Relaxed structures from a DFT study of the aqueous cleavage of the Si-Si bond of SiH2(SiH3)-SiH3 (a cluster model of silicon) by HO2⁻ (keeping its O-O bond); 3 further explicit waters

They can include metastable forms and fragments. Learned potentials proposed many of the starting structures.

The reactants' complex (15 H, 5 O and 3 Si atoms, charge -1, singlet), relaxed in B3LYP-D4 in a continuum of water:
23
pbc="F F F"
Si -0.338 -1.332 -2.28
Si 1.42 -0.148 -1.29
Si 0.977 2.15 -1.316
O -0.85 0.219 0.33
O -2.168 0.792 0.064
O 0.067 1.385 2.455
O 0.587 -1.193 3.432
O -1.232 -2.063 1.483
H 0.041 -1.851 -3.627
H -0.746 -2.506 -1.464
H -1.527 -0.462 -2.483
H 1.687 -0.631 0.089
H 2.679 -0.41 -2.058
H 1.872 2.866 -2.272
H -0.418 2.424 -1.748
H 1.19 2.768 0.019
H -2.171 0.869 -0.905
H -0.296 0.981 1.591
H 0.807 1.946 2.18
H 0.509 -0.245 3.18
H -0.013 -1.634 2.788
H -1.109 -1.18 0.983
H -0.966 -2.747 0.851

The products' complex (15 H, 5 O and 3 Si atoms, charge -1, singlet), relaxed in B3LYP-D4 in a continuum of water:
23
pbc="F F F"
Si 1.892 1.096 1.335
Si -0.371 1.174 0.625
Si -0.049 -2.651 -0.959
O 0.302 2.19 -0.811
O -0.758 2.56 -1.747
O -0.885 0.086 1.966
O 2.081 0.919 -2.419
O -3.167 -1.307 1.617
H 2.842 2.073 0.73
H 1.962 1.301 2.813
H 2.466 -0.259 1.085
H -0.939 0.207 -0.362
H -1.252 2.309 1.03
H -1.521 -2.538 -0.814
H 0.295 -4.044 -1.344
H 0.422 -1.728 -2.02
H -0.967 1.715 -2.187
H -0.823 0.477 2.85
H 1.439 1.382 -1.82
H 1.737 0.017 -2.488
H -2.326 -0.792 1.747
H 0.611 -2.321 0.325
H -2.991 -1.866 0.846

An intermediate (15 H, 5 O and 3 Si atoms, charge -1, singlet), relaxed in B3LYP-D4 in a continuum of water:
23
pbc="F F F"
Si -2.012 -0.026 -2.206
Si -0.739 1.42 -0.87
Si 1.608 1.281 -1.034
O -0.572 0.098 0.601
O -1.849 -0.182 1.241
O 1.971 -2.241 2.276
O 1.026 0.379 2.752
O 0.38 -2.339 -0.051
H -2.309 -1.376 -1.649
H -3.327 0.586 -2.566
H -1.299 -0.245 -3.5
H -0.75 2.515 -1.988
H -1.458 2.277 0.128
H 1.961 1.108 -2.473
H 2.226 2.572 -0.606
H 2.312 0.206 -0.281
H -2.1 0.687 1.606
H 1.723 -1.324 2.528
H 1.448 -2.393 1.458
H 0.453 0.345 1.937
H 1.69 1.059 2.564
H -0.363 -2.959 -0.025
H -0.019 -1.451 0.156

An intermediate (15 H, 5 O and 3 Si atoms, charge -1, singlet), relaxed in B3LYP-D4 in a continuum of water:
23
pbc="F F F"
Si -1.395 -2.63 -1.375
Si -2.379 -0.512 -1.128
Si 1.632 -1.36 0.777
O -1.383 0.576 -0.282
O -1.182 0.038 1.059
O -0.48 2.424 2.426
O 1.061 1.548 -1.245
O 1.742 3.178 0.87
H -1.35 -3.367 -0.09
H -0.026 -2.511 -1.936
H -2.236 -3.4 -2.334
H -2.533 0.183 -2.431
H -3.689 -0.594 -0.437
H 2.406 -0.899 -0.457
H 1.854 -2.854 0.62
H 2.709 -1.075 1.813
H -0.234 -0.464 0.984
H 0.312 2.709 1.919
H -0.752 1.588 1.991
H 0.18 1.238 -0.94
H 1.622 0.758 -1.15
H 2.559 2.827 1.257
H 1.563 2.599 0.089

A reactant or product on its own (6 H, 2 O and 2 Si atoms, singlet), relaxed in B3LYP-D4 in a continuum of water:
10
pbc="F F F"
O 1.071 2.529 -0.149
O 0.113 1.51 0.266
Si 0.539 0.029 -0.453
Si -1.158 -1.421 0.279
H 1.516 2.737 0.694
H 0.564 0.195 -1.927
H 1.892 -0.367 0.012
H -2.484 -0.924 -0.169
H -0.911 -2.762 -0.312
H -1.142 -1.526 1.76
